Relaxed crystal structures

YInN2 (R-3m), relaxed in r2SCAN+rVV10:
{"group": "R-3m", "cell": {"a": 3.412, "c": 16.064}, "sites": [["Y", "3a", 0, 0, 0], ["In", "3b", 0, 0, 0.5], ["N", "6c", 0, 0, 0.249]]}

SmInN2 (R-3m), relaxed in r2SCAN+rVV10:
{"group": "R-3m", "cell": {"a": 3.483, "c": 16.259}, "sites": [["Sm", "3a", 0, 0, 0], ["In", "3b", 0, 0, 0.5], ["N", "6c", 0, 0, 0.2468]]}

TmInN2 (R-3m), relaxed in r2SCAN+rVV10:
{"group": "R-3m", "cell": {"a": 3.366, "c": 15.937}, "sites": [["Tm", "3a", 0, 0, 0], ["In", "3b", 0, 0, 0.5], ["N", "6c", 0, 0, 0.2505]]}

TmN (Fm-3m), relaxed in r2SCAN+rVV10:
{"group": "Fm-3m", "cell": {"a": 4.776}, "sites": [["Tm", "4a", 0, 0, 0], ["N", "4b", 0.5, 0.5, 0.5]]}

ScInN2 (R-3m), relaxed in r2SCAN+rVV10:
{"group": "R-3m", "cell": {"a": 3.252, "c": 15.618}, "sites": [["Sc", "3a", 0, 0, 0], ["In", "3b", 0, 0, 0.5], ["N", "6c", 0, 0, 0.2539]]}

MgSnN2 (R-3m), relaxed in r2SCAN+rVV10:
{"group": "R-3m", "cell": {"a": 3.16, "c": 15.425}, "sites": [["Mg", "3a", 0, 0, 0], ["Sn", "3b", 0, 0, 0.5], ["N", "6c", 0, 0, 0.2472]]}

MgSnN2 (R-3m), relaxed in r2SCAN:
{"group": "R-3m", "cell": {"a": 3.166, "c": 15.466}, "sites": [["Mg", "3a", 0, 0, 0], ["Sn", "3b", 0, 0, 0.5], ["N", "6c", 0, 0, 0.247]]}

MgSnN2 (I-42d), relaxed in r2SCAN+rVV10:
{"group": "I-42d", "cell": {"a": 4.816, "c": 9.545}, "sites": [["Mg", "4a", 0, 0, 0], ["Sn", "4b", 0, 0, 0.5], ["N", "8d", 0.2528, 0.25, 0.125]]}
